Relaxed surfaces of TaSe2 (P63/mmc)

Miller indices refer to the conventional cell with roughly a = 3.4 Å, c = 12.8 Å. A slab's termination, or an adsorbate's site, needn't be the most stable one. Unless it was free, the lattice is the bulk crystal's, which may come from another functional.

A (0001) slab (4 Se and 2 Ta atoms, net moment 1.5 μB), relaxed in r2SCAN+D4:
6
Lattice="3.4615 0 0 -1.7308 2.9978 0 0 0 24.7639" pbc="T T F"
Se 1.731 0.999 7.449
Ta 0 0 9.118
Se 1.731 0.999 10.777
Se 0 1.999 13.987
Ta 0 0 15.646
Se 0 1.999 17.315
